Relaxed structures: amorphous SiO2/HfO2 with an oxide layer of 50% Ce and 50% La

Each slab has the added oxide between SiO2 below and HfO2 above. Learned potentials melted, quenched and relaxed it. DFT then relaxed only its middle, for up to 12 steps.

A slab (Ce4Hf24La4O110Si24), relaxed in r2SCAN:
166
Lattice="10.5 0 0 0 10.5 0 0 0 30" pbc="T T F"
O 2.996 5.014 5.278
O 5.246 6.572 5.619
O 5.366 3.873 5.679
Si 4.455 5.193 5.981
O 0.257 4.085 6.243
O 7.318 8.254 6.214
Si 1.819 4.564 6.346
O 7.016 1.911 6.418
O 10.146 8.079 6.568
Si 5.887 7.631 6.704
O 3.101 0.407 6.799
Si 5.922 2.995 6.939
O 2.465 3.141 6.867
O 1.563 6.036 7.009
O 4.772 8.794 6.957
Si 8.675 8.676 7.051
O 8.685 10.321 7.1
Si 0.922 7.451 7.448
O 2.119 8.527 7.385
Si 8.118 1.306 7.452
Si 3.167 1.871 7.547
Si 3.418 9.474 7.532
O 9.255 2.443 7.563
O 4.248 5.209 7.639
O 4.739 2.2 7.695
Si 10.026 3.853 7.696
O 6.521 4.073 8.03
O 9.201 5.213 8.097
O 6.17 6.789 8.077
Si 5.619 5.339 8.549
O 8.483 7.932 8.477
O 0.644 3.569 8.85
O 7.323 1.287 8.866
O 0.328 7.123 8.942
O 2.486 1.594 9.003
Si 9.276 6.598 8.995
O 3.622 9.763 9.135
Si 1.747 2.805 9.817
O 5.293 5.257 10.115
O 3.067 3.668 10.215
Si 6.915 0.912 10.333
O 6.002 10.057 10.33
O 8.574 6.443 10.443
Si 4.412 9.686 10.548
O 8.295 0.416 11.016
O 6.234 2.179 11.029
Si 3.943 4.777 10.977
O 1.008 2.266 11.141
O 2.918 6.007 11.066
O 4.545 8.228 11.223
O 3.776 0.258 11.609
La 7.122 7.756 11.569
O 9.149 3.159 11.97
Si 0.041 2.437 12.446
O 4.629 4.375 12.397
Si 8.557 0.352 12.615
Ce 7.131 3.327 12.57
Ce 2.656 7.384 12.589
O 10.111 0.863 12.906
O 8.475 9.278 12.966
O 6.985 5.823 13.102
Si 3.555 0.019 13.213
O 0.714 7.209 13.301
O 2.268 9.513 13.346
O 7.559 1.34 13.395
O 0.701 3.23 13.655
O 4.903 9.713 13.73
O 2.64 5.54 13.912
O 3.351 1.304 14.168
O 4.71 7.214 14.153
La 0.041 9.131 14.394
O 5.838 3.122 14.465
Si 7.745 5.864 14.522
Ce 4.446 5.003 14.553
O 8.54 4.447 14.714
O 8.688 7.156 14.776
La 0.452 5.093 14.893
Si 5.011 8.624 14.938
Si 5.904 2.16 15.761
O 6.388 8.616 15.784
O 5.599 0.587 15.94
O 6.752 5.78 15.858
O 3.734 8.862 15.947
O 2.557 3.908 16.014
O 1.215 7.905 16.115
O 1.214 0.251 16.194
Ce 2.799 1.462 16.258
O 7.386 2.209 16.438
O 8.858 9.471 16.435
O 3.429 6.321 16.638
O 4.782 2.841 16.736
Hf 7.973 7.667 16.744
Si 2.709 7.847 16.704
Hf 8.005 4.174 16.905
O 9.85 3.269 16.978
O 9.079 5.96 17.053
Hf 7.147 0.057 17.204
Si 2.65 4.976 17.222
O 1.163 5.494 17.492
La 0.193 9.719 18.131
O 2.643 8.32 18.247
O 6.401 4.12 18.326
O 7.054 8.798 18.335
O 8.735 0.937 18.506
O 3.546 1.218 18.46
O 3.405 4.374 18.533
O 9.347 7.782 18.697
O 6.173 0.978 18.774
Hf 10.023 2.622 18.834
Hf 4.962 2.716 18.887
O 8.737 4.375 18.904
Hf 10.192 5.877 18.894
O 1.021 1.367 18.956
O 0.665 4.069 19.719
O 6.494 6.45 20.021
O 1.278 6.531 20.029
Hf 7.836 7.924 20.121
Hf 2.552 0.811 20.19
Hf 7.253 4.663 20.234
Hf 2.642 8.072 20.241
O 1.31 9.622 20.212
Hf 7.577 1.137 20.27
Hf 2.429 4.742 20.325
O 6.247 2.844 20.53
O 3.472 2.792 20.619
O 8.943 2.562 20.672
O 8.96 6.204 20.697
O 3.808 9.769 20.72
O 8.457 9.81 20.71
O 3.68 6.3 20.759
O 2.45 1.031 22.37
O 7.701 1.031 22.359
O 2.451 4.509 22.368
O 7.702 4.508 22.36
O 2.463 8.019 22.365
O 7.714 8.019 22.355
O 4.979 1.021 22.565
O 10.231 1.021 22.566
O 4.98 4.515 22.564
O 10.231 4.514 22.566
O 4.99 8.019 22.553
O 10.242 8.018 22.556
Hf 9.114 2.767 22.849
Hf 3.875 6.267 22.847
Hf 9.127 6.266 22.842
Hf 3.874 9.769 22.849
Hf 9.127 9.768 22.841
Hf 3.863 2.768 22.856
Hf 6.458 1.02 23.948
Hf 6.458 4.514 23.948
Hf 1.212 8.017 23.949
Hf 6.464 8.017 23.941
Hf 1.204 1.019 23.956
Hf 1.206 4.514 23.956
O 2.501 2.77 24.337
O 7.751 2.769 24.328
O 2.509 6.267 24.319
O 7.759 6.266 24.311
O 2.508 9.77 24.321
O 7.759 9.771 24.31
O 0.057 2.767 24.379
O 5.309 2.769 24.377
O 0.068 6.271 24.373
O 5.319 6.272 24.369
O 0.067 9.764 24.372
O 5.32 9.766 24.371

A slab (Ce4Hf24La4O110Si24), relaxed in r2SCAN:
166
Lattice="10.5 0 0 0 10.5 0 0 0 30" pbc="T T F"
O 10.183 8.895 5.413
O 0.717 1.18 5.636
O 9.416 6.224 5.684
O 10.373 3.712 5.762
O 7.665 4.291 6.034
O 4.187 0.811 6.131
Si 0.645 10.102 6.108
O 5.076 3.48 6.176
Si 9.2 7.764 6.179
O 7.568 8.087 6.233
O 2.51 2.918 6.313
Si 9.216 4.729 6.338
O 2.205 9.547 6.264
Si 0.905 2.618 6.439
O 4.89 8.663 6.586
Si 3.995 2.358 6.705
O 5.842 6.102 6.743
Si 6.223 4.49 6.782
Si 3.746 9.859 6.804
Si 6.169 7.696 7.042
O 10.27 10.38 7.441
O 9.73 7.758 7.714
O 9.373 4.705 7.968
O 0.59 2.769 8.059
O 4.166 2.169 8.325
O 6.368 3.982 8.309
O 3.679 10.112 8.425
Si 9.988 9.17 8.455
O 6.127 0.39 8.606
O 6.428 7.874 8.665
Si 10.389 3.931 8.98
Si 4.596 0.791 9.087
O 0.977 9.071 9.075
O 8.571 9.499 9.132
O 1.161 4.798 9.517
O 3.936 4.785 9.489
Si 5.601 4.559 9.697
Si 7.303 10.264 9.774
O 2.396 2.599 10.205
O 9.521 3.233 10.163
Si 2.558 4.222 10.156
Si 5.982 7.631 10.167
O 6.24 5.996 10.292
O 4.452 7.782 10.595
O 4.335 0.888 10.671
O 7.954 1.005 10.718
O 6.657 9.072 10.75
Si 1.116 9.207 10.727
O 5.742 3.408 10.77
O 1.817 0.137 11.004
Si 2.82 1.372 11.148
O 1.998 7.939 11.151
Si 9.002 2.19 11.33
O 2.43 4.607 11.725
O 10.252 9.255 11.666
Si 3.445 7.863 11.844
O 10.356 1.905 12.236
O 8.137 3.041 12.412
La 5.776 2.247 12.617
O 3.026 1.788 12.68
O 3.75 9.205 12.678
O 3.607 6.593 12.821
Si 3.257 5.021 13.049
Si 10.136 8.896 13.297
O 4.568 4.173 13.466
Ce 10.002 4.198 13.458
O 8.779 8.117 13.692
O 1.089 8.422 13.718
Ce 1.365 1.245 14.061
O 10.273 6.039 14.065
O 5.34 0.087 14.189
Si 4.116 9.525 14.229
O 2.266 4.835 14.307
O 9.919 10.263 14.391
O 6.358 2.738 14.888
O 8.295 4.655 14.883
O 0.063 2.816 15.005
O 4.252 8.129 15.024
O 2.82 10.224 14.991
La 1.84 6.964 15.429
O 2.594 2.222 15.505
Ce 8.65 6.933 15.509
Si 7.411 3.615 15.767
Ce 4.207 3.895 15.8
La 6.504 0.595 16.147
O 6.891 7.694 16.128
Si 10.042 9.937 16.055
O 10.364 8.38 16.227
O 4.09 5.856 16.319
O 0.653 0.576 16.496
O 8.333 2.497 16.498
O 6.514 4.495 16.779
O 0.591 5.584 16.767
Hf 3.206 0.736 16.854
O 4.688 2.008 16.875
O 8.677 10.207 16.924
Hf 4.858 7.715 16.954
O 4.657 9.806 17.026
Hf 10.364 2.54 17.09
O 1.566 3.235 17.945
O 3.1 7.618 18.026
O 9.537 3.888 18.488
O 6.009 7.259 18.619
O 6.572 0.949 18.665
Hf 0.59 5.213 18.683
O 9.476 6.587 18.687
O 2.741 1.056 18.772
O 9.842 1.385 18.765
La 7.391 5.242 18.89
Hf 8.291 0.137 19
O 2.61 5.181 19.277
O 4.681 3.409 19.631
Hf 2.618 3.144 19.718
O 8.053 8.93 19.924
Hf 2.8 7.169 19.956
O 1.32 8.825 19.998
O 4.15 8.931 20.245
Hf 6.002 2.153 20.277
Hf 9.596 2.669 20.35
O 7.668 3.467 20.281
Hf 9.656 7.642 20.334
O 0.784 3.735 20.414
Hf 5.901 8.013 20.424
Hf 2.566 10.355 20.36
O 0.829 6.434 20.627
O 8.115 1.057 20.802
O 4.597 6.488 20.803
O 7.945 6.542 20.837
O 4.412 1.015 20.871
O 1.062 1.089 20.87
O 2.702 2.389 22.44
O 6.201 2.386 22.441
O 9.707 2.391 22.442
O 2.7 7.638 22.439
O 6.205 7.635 22.436
O 9.712 7.641 22.44
O 2.698 5.111 22.637
O 6.2 5.109 22.634
O 9.702 5.111 22.633
O 2.703 10.361 22.64
O 6.202 10.359 22.634
O 9.704 10.361 22.639
Hf 0.953 0.976 22.926
Hf 4.451 0.975 22.925
Hf 7.951 0.973 22.926
Hf 0.951 6.228 22.923
Hf 4.449 6.223 22.919
Hf 7.95 6.223 22.921
Hf 2.698 3.638 24.026
Hf 6.198 3.637 24.025
Hf 9.701 3.64 24.026
Hf 2.702 8.887 24.026
Hf 6.202 8.885 24.023
Hf 9.704 8.889 24.027
O 0.951 2.347 24.399
O 4.45 2.342 24.398
O 7.947 2.342 24.397
O 4.45 4.783 24.447
O 7.95 4.784 24.448
O 0.951 7.595 24.399
O 4.453 7.59 24.392
O 7.952 7.592 24.392
O 0.947 4.789 24.452
O 0.954 10.037 24.456
O 4.453 10.032 24.45
O 7.95 10.033 24.451

A slab (Ce4Hf24La4O110Si24), relaxed in r2SCAN:
166
Lattice="10.5 0 0 0 10.5 0 0 0 30" pbc="T T F"
O 1.71 0.561 5.472
O 2.025 3.406 5.599
O 8.828 3.955 5.91
O 2.77 6.049 5.862
O 9.518 6.581 5.851
O 10.242 9.147 5.945
O 4.935 7.755 5.975
O 2.35 8.626 5.979
Si 1.447 2 6.192
O 10.325 1.927 6.315
Si 1.227 9.735 6.315
O 7.623 1.511 6.42
Si 3.375 7.465 6.43
O 7.717 8.217 6.526
Si 2.111 4.739 6.575
Si 9.323 7.994 6.634
Si 8.882 2.516 6.687
Si 9.522 5.212 6.694
Si 6.15 8.318 6.946
O 5.924 9.937 7.038
O 0.576 4.932 7.074
Si 6.875 0.625 7.586
O 2.175 1.933 7.65
O 3.033 4.495 7.871
O 1.116 10.161 7.904
O 8.635 5.38 8.062
O 3.365 7.484 8.055
O 9.944 7.774 8.14
O 8.842 2.826 8.285
O 5.944 7.46 8.326
O 8.086 10.448 8.431
O 5.98 1.523 8.579
Si 1.67 0.915 8.802
Si 8.258 4.146 9.037
Si 4.543 7.228 9.145
O 6.67 3.954 9.26
Si 3.352 4.421 9.441
O 2.937 0.464 9.724
O 0.743 1.835 9.739
Si 5.776 2.665 9.707
O 4.242 3.117 9.7
Si 10.306 8.007 9.713
O 4.251 5.745 9.794
Si 8.541 10.429 10.024
O 1.384 7.829 10.095
O 9.892 9.536 10.1
O 4.135 8.333 10.249
O 2.022 4.144 10.392
O 8.768 1.441 10.618
O 8.872 4.215 10.557
O 9.498 6.893 10.581
Si 1.335 2.751 10.961
Si 2.687 8.206 11.037
O 7.465 9.694 10.978
O 6.108 2.225 11.204
Si 3.115 0.502 11.368
Si 9.026 2.764 11.524
Si 8.676 5.86 11.559
O 7.104 6.018 11.562
O 2.355 1.877 11.835
O 2.319 9.61 11.789
O 0.062 2.964 11.916
O 2.981 7.066 12.108
O 4.432 0.463 12.214
Si 7.178 9.505 12.579
O 7.978 2.844 12.707
Si 6.506 2.034 12.788
O 9.539 5.386 12.796
O 5.856 8.635 12.837
O 6.95 0.503 13.207
La 5.362 6.384 13.171
O 8.45 8.793 13.338
La 1.247 6.271 13.438
O 5.612 2.638 13.988
La 4.274 9.815 14.296
O 3.345 5.552 14.35
O 0.97 3.937 14.469
O 7.325 6.646 14.482
Si 8.548 7.755 14.628
O 9.99 7.068 14.785
O 2.394 8.295 14.787
O 5.036 7.803 15.338
O 8.249 3.181 15.435
La 2.934 3.742 15.549
Ce 9.663 4.615 15.491
O 8.082 8.414 16.046
Ce 6.593 2.013 16.114
O 8.15 0.677 16.166
O 4.906 0.411 16.306
Ce 3.11 7.123 16.288
O 1.534 5.398 16.525
Hf 6.569 7.008 16.51
O 4.933 5.497 16.602
O 8.129 5.587 16.689
Ce 8.466 10.017 17.836
O 6.186 8.656 17.855
O 10.043 3.767 18.049
O 3.031 8.892 18.007
O 6.552 3.592 18.125
O 3.154 3.698 18.071
O 10.398 8.874 18.115
O 6.536 0.905 18.25
O 10.308 0.963 18.217
O 3.027 0.936 18.288
Hf 4.779 10.263 18.349
O 3.116 6.235 18.437
O 10.094 6.205 18.448
O 6.575 6.21 18.481
Hf 4.848 4.913 18.619
Hf 1.281 4.989 18.57
Hf 8.375 4.993 18.656
Hf 1.368 10.195 18.683
Hf 10.051 2.298 19.726
O 8.286 8.701 19.682
Hf 6.634 2.263 19.805
Hf 3.101 2.353 19.772
Hf 6.519 7.697 19.846
Hf 10.099 7.655 19.801
O 1.331 3.459 19.916
Hf 3.104 7.665 19.871
O 4.797 8.861 19.946
O 4.838 3.462 20.046
O 8.339 3.483 20.002
O 1.398 8.8 20.143
O 4.826 0.942 20.16
O 8.361 1.006 20.207
O 1.346 0.976 20.282
O 1.369 6.255 20.256
O 4.835 6.265 20.279
O 8.33 6.263 20.297
O 3.087 2.144 21.924
O 10.081 2.148 21.918
O 6.588 2.151 21.929
O 3.096 7.392 21.919
O 6.603 7.399 21.923
O 10.086 7.394 21.914
O 3.092 4.865 22.12
O 6.591 4.872 22.126
O 10.091 4.866 22.115
O 3.094 10.117 22.111
O 6.593 10.121 22.118
O 10.089 10.12 22.108
Hf 1.34 0.732 22.397
Hf 4.843 0.736 22.409
Hf 8.34 0.739 22.403
Hf 1.341 5.979 22.401
Hf 4.843 5.983 22.408
Hf 8.345 5.987 22.405
Hf 3.088 3.394 23.511
Hf 6.589 3.401 23.515
Hf 10.088 3.395 23.507
Hf 3.094 8.646 23.502
Hf 6.597 8.649 23.508
Hf 10.092 8.648 23.498
O 1.333 2.098 23.872
O 4.835 2.101 23.885
O 8.341 2.106 23.881
O 1.339 4.542 23.935
O 4.837 4.545 23.94
O 8.342 4.549 23.936
O 1.342 7.351 23.867
O 4.848 7.352 23.878
O 8.352 7.355 23.88
O 1.343 9.792 23.922
O 4.843 9.792 23.932
O 8.345 9.799 23.929

A slab (Ce4Hf24La4O110Si24), relaxed in r2SCAN:
166
Lattice="10.5 0 0 0 10.5 0 0 0 30" pbc="T T F"
O 8.546 9.016 5.373
O 9.991 1.163 5.57
O 8.214 6.169 5.603
O 1.482 3.083 5.998
O 9.409 3.753 6.016
Si 7.879 7.685 6.137
Si 9.007 10.452 6.125
O 6.736 4.058 6.199
O 7.59 0.715 6.341
O 2.165 5.665 6.282
O 6.249 7.796 6.292
Si 10.462 2.546 6.359
Si 8.198 4.75 6.446
O 4.088 3.887 6.619
O 3.49 7.952 6.585
Si 2.477 4.132 6.766
O 5.176 10.099 6.808
Si 4.969 8.501 7.03
Si 5.566 3.624 7.247
Si 2.273 7.023 7.18
O 0.841 7.789 7.229
Si 6.334 0.602 7.36
O 9.816 9.944 7.45
O 5.664 2.043 7.56
O 8.616 7.689 7.574
O 10.492 2.224 7.942
Si 10.016 8.405 7.951
O 8.33 4.993 8.063
O 2.137 4.033 8.351
O 5.89 4.426 8.646
O 4.992 8.235 8.619
O 6.987 0.029 8.725
O 2.608 6.528 8.705
Si 7.31 4.896 9.327
Si 10.218 1.926 9.473
O 10.437 8.356 9.489
O 8.66 1.672 9.765
O 6.98 6.465 9.784
O 0.642 0.709 9.909
Si 1.915 3.675 9.909
Si 5.595 7.37 9.929
Si 7.739 0.37 10.118
O 0.305 3.276 10.279
O 4.517 6.198 10.302
Si 2.91 6.384 10.261
O 2.748 2.448 10.502
O 7.761 4.109 10.623
O 2.155 5.028 10.776
O 8.64 9.714 10.753
Si 9.968 8.761 10.99
O 6.601 0.692 11.187
O 2.614 7.599 11.277
O 5.785 8.266 11.261
Ce 2.029 0.624 11.505
O 9.422 7.429 11.679
O 0.616 9.527 11.868
Si 7.449 3.525 12.11
O 4.156 0.595 12.164
O 5.952 2.896 12.232
Si 5.616 1.268 12.304
O 8.655 2.485 12.467
La 7.563 7.119 12.754
Ce 3.979 7.804 12.947
Ce 10.385 3.713 12.955
O 5.225 6.41 13.097
O 7.829 4.689 13.193
O 0.438 5.699 13.345
O 1.241 1.807 13.372
O 6.083 0.954 13.836
O 9.999 8.122 14.311
Si 0.658 6.908 14.432
O 2.152 7.542 14.421
O 5.989 9.014 14.632
O 9.971 3.005 14.953
O 9.315 0.22 15.053
Si 5.642 0.095 15.166
Hf 0.543 1.297 15.183
O 7.389 6.92 15.305
La 7.544 3.085 15.433
O 4.062 0.009 15.54
Si 9.871 9.259 15.524
O 5.374 4.095 15.565
O 4.642 6.879 15.561
Si 6.076 7.73 15.713
O 0.246 6.227 15.854
O 0.911 9.733 15.9
O 6.315 1.09 16.285
Si 4.63 5.357 16.329
O 3.147 4.775 16.609
O 1.674 1.731 16.738
La 4.026 2.381 16.673
O 9.078 8.572 16.732
Hf 8.987 6.529 16.815
La 2.857 8.7 16.842
O 8.006 4.761 16.89
O 5.934 8.467 17.107
O 5.474 5.736 17.641
O 10.282 6.345 18.358
O 5.588 3.043 18.509
O 2.85 6.897 18.52
O 2.759 10.355 18.547
Ce 1.553 5.059 18.551
O 2.986 3.048 18.72
O 0.367 3.236 18.659
O 7.813 6.81 18.657
O 8.081 3.023 18.772
Hf 6.872 4.787 18.775
O 8.079 10.304 18.803
O 5.504 10.359 18.848
Hf 1.612 1.553 18.907
Hf 6.809 8.693 18.908
Hf 6.76 1.435 19.238
O 0.011 1.212 20.061
O 5.276 8.22 20.065
O 10.433 8.447 20.11
Hf 9.475 3.248 20.221
O 5.315 5.074 20.189
Hf 9.392 6.714 20.2
Hf 3.999 10.189 20.238
Hf 4.263 3.322 20.28
Hf 3.923 6.768 20.254
Hf 9.382 10.059 20.346
O 0.052 5.02 20.465
O 5.287 1.573 20.624
O 8.023 4.918 20.572
O 2.791 4.967 20.619
O 2.714 1.406 20.677
O 7.937 8.467 20.723
O 8.046 1.478 20.802
O 2.876 8.507 20.78
O 3.913 3.214 22.365
O 9.163 3.215 22.372
O 3.915 6.712 22.364
O 9.166 6.711 22.371
O 3.914 10.21 22.363
O 9.166 10.212 22.372
O 1.385 3.217 22.56
O 6.638 3.218 22.564
O 1.387 6.716 22.562
O 6.639 6.718 22.565
O 1.387 10.217 22.563
O 6.638 10.219 22.563
Hf 2.501 1.468 22.848
Hf 2.502 4.967 22.848
Hf 2.503 8.467 22.849
Hf 7.753 1.468 22.855
Hf 7.753 4.968 22.857
Hf 7.754 8.468 22.856
Hf 5.166 3.216 23.949
Hf 5.165 10.216 23.949
Hf 10.418 3.216 23.954
Hf 5.166 6.717 23.95
Hf 10.418 6.716 23.954
Hf 10.418 10.216 23.955
O 3.871 1.465 24.319
O 9.122 1.468 24.328
O 3.873 4.968 24.32
O 9.123 4.968 24.331
O 3.873 8.464 24.322
O 9.124 8.464 24.329
O 1.064 1.468 24.376
O 6.312 1.467 24.377
O 1.066 4.966 24.375
O 6.313 4.966 24.377
O 1.065 8.468 24.375
O 6.312 8.469 24.376

A slab (Ce4Hf24La4O110Si24), relaxed in r2SCAN:
166
Lattice="10.5 0 0 0 10.5 0 0 0 30" pbc="T T F"
O 1.194 2.421 5.43
O 9.444 0.815 5.789
O 1.853 4.984 5.812
O 3.773 2.955 5.855
O 1.628 7.661 5.907
Si 2.246 3.444 6.147
O 3.962 6.274 6.133
O 5.391 8.342 6.063
O 7.312 9.922 6.088
O 5.031 0.62 6.204
O 1.341 10.381 6.208
Si 0.433 1.247 6.251
O 9.752 8.802 6.378
Si 2.404 6.354 6.502
O 6.418 5.698 6.634
Si 0.856 8.887 6.646
Si 8.786 10.09 6.641
Si 5.823 9.786 6.677
Si 4.861 2.137 6.762
O 6.269 3.005 6.774
Si 5.295 6.881 6.777
Si 6.443 4.4 7.626
O 2.088 3.343 7.746
O 0.125 1.775 7.755
O 2.34 6.485 8.131
O 1.108 8.76 8.243
O 4.353 1.982 8.313
O 5.719 9.681 8.306
O 8.699 10.322 8.256
O 5.27 7.155 8.379
O 5.158 4.375 8.622
Si 0.986 2.712 8.735
O 7.704 4.504 8.658
Si 1.553 7.498 9.145
Si 5.941 8.342 9.235
Si 4.58 3.095 9.443
O 0.121 3.906 9.382
O 7.535 8.263 9.463
Si 8.335 9.679 9.694
O 0.353 6.603 9.764
O 1.569 1.76 9.892
O 3.284 3.747 10.12
Si 7.794 4.41 10.318
O 2.438 8.161 10.307
O 7.358 0.281 10.388
Si 0.137 5.142 10.418
O 5.487 2.306 10.555
O 5.201 8.571 10.633
O 8.002 2.839 10.667
O 9.541 9.251 10.677
Si 6.926 1.692 11.018
O 9.1 5.154 10.966
O 6.485 4.953 11.152
Si 1.525 1.47 11.479
O 1.344 4.88 11.502
Si 2.768 4.09 11.602
O 2.279 0.051 11.708
Si 2.247 8.919 11.737
O 0.08 1.652 12.105
Si 5.06 8.399 12.233
Si 9.769 8.71 12.219
O 2.506 2.609 12.263
O 3.946 4.928 12.297
O 0.864 8.418 12.348
Si 5.528 5.343 12.452
O 6.955 1.487 12.631
O 5.65 6.951 12.603
O 3.496 8.441 12.637
O 8.972 7.498 12.888
O 5.78 9.645 12.96
O 9.359 9.95 13.192
Si 6.221 0.491 13.733
O 6.058 4.711 13.833
Ce 9.46 1.619 14.002
La 8.259 5.648 14.429
O 5.094 1.363 14.477
Ce 2.877 1.603 14.799
O 7.34 0.178 14.856
O 0.856 2.252 14.867
O 8.979 3.456 14.859
O 7.255 7.715 14.998
Hf 8.832 8.978 14.988
O 2.552 10.191 15.138
O 10.369 7.758 15.395
O 2.896 4.079 15.463
O 9.718 0.201 15.755
O 4.479 6.769 15.893
Ce 4.734 4.708 15.952
O 6.736 5.484 16.402
La 0.548 3.794 16.598
O 5.234 9.339 16.589
O 9.399 5.526 16.745
Hf 6.21 7.609 16.683
La 2.995 8.625 16.769
La 5.882 0.972 16.971
O 3.646 1.919 16.952
O 8.513 8.72 17.078
Hf 10.22 7.305 17.333
O 0.624 1.489 17.747
Hf 9.7 0.072 17.754
O 1.65 6.777 17.93
O 7.911 0.941 18.175
O 5.913 3.683 18.297
O 0.358 8.995 18.306
Ce 7.851 5.033 18.453
O 6.896 7.024 18.501
O 4.304 7.319 18.474
Hf 2.446 1.753 18.613
O 1.871 3.743 18.551
O 2.901 10.287 18.809
O 9.545 3.791 18.936
O 9.482 6.804 19.247
O 5.615 10.434 19.155
Hf 2.695 6.869 19.74
O 9.279 10.087 19.884
Hf 7.384 0.241 20.023
O 4.011 2.031 20.022
Hf 0.604 3.727 20.127
Hf 5.653 7.144 20.095
Hf 5.207 3.657 20.169
O 4.183 5.452 20.226
Hf 10.123 8.342 20.258
Hf 4.088 10.341 20.38
O 6.746 5.282 20.541
O 1.412 1.964 20.551
O 1.542 8.447 20.598
O 4.062 8.401 20.635
O 6.787 2.026 20.68
O 1.466 5.455 20.654
O 6.92 8.777 20.687
O 0.206 0.111 22.27
O 5.456 0.109 22.27
O 0.207 3.609 22.271
O 5.457 3.608 22.273
O 0.206 7.111 22.27
O 5.456 7.111 22.271
O 2.734 0.102 22.467
O 7.984 0.102 22.466
O 2.735 3.602 22.467
O 7.984 3.604 22.468
O 2.734 7.101 22.467
O 7.985 7.101 22.469
Hf 1.621 1.852 22.756
Hf 6.871 1.852 22.755
Hf 1.622 5.352 22.755
Hf 6.872 5.354 22.756
Hf 1.622 8.852 22.753
Hf 6.872 8.852 22.755
Hf 4.208 0.101 23.855
Hf 9.457 0.102 23.856
Hf 4.207 3.601 23.857
Hf 9.458 3.603 23.857
Hf 4.207 7.102 23.856
Hf 9.458 7.102 23.855
O 0.253 1.857 24.229
O 5.503 1.854 24.227
O 0.253 5.358 24.225
O 5.502 5.356 24.228
O 0.253 8.857 24.226
O 5.503 8.857 24.228
O 3.062 1.851 24.281
O 8.312 1.852 24.28
O 3.061 5.351 24.282
O 8.312 5.352 24.284
O 3.062 8.851 24.279
O 8.313 8.852 24.281
